Relaxed crystal structures

PbAl2O(BO3)2 (R32), relaxed in r2SCAN:
{"group": "R32", "cell": {"a": 4.926, "c": 24.236}, "sites": [["Pb", "3a", 0, 0, 0], ["Al", "6c", 0, 0, 0.4307], ["B", "6c", 0, 0, 0.2644], ["O", "3b", 0, 0, 0.5], ["O", "18f", 0.0296, 0.4251, 0.9333]]}

InAl(BO3)2 (R-3), relaxed in HSEsol:
{"group": "R-3", "cell": {"a": 4.614, "c": 14.505}, "sites": [["In", "3a", 0, 0, 0], ["Al", "3b", 0, 0, 0.5], ["B", "6c", 0, 0, 0.2421], ["O", "18f", 0.0232, 0.3856, 0.9104]]}
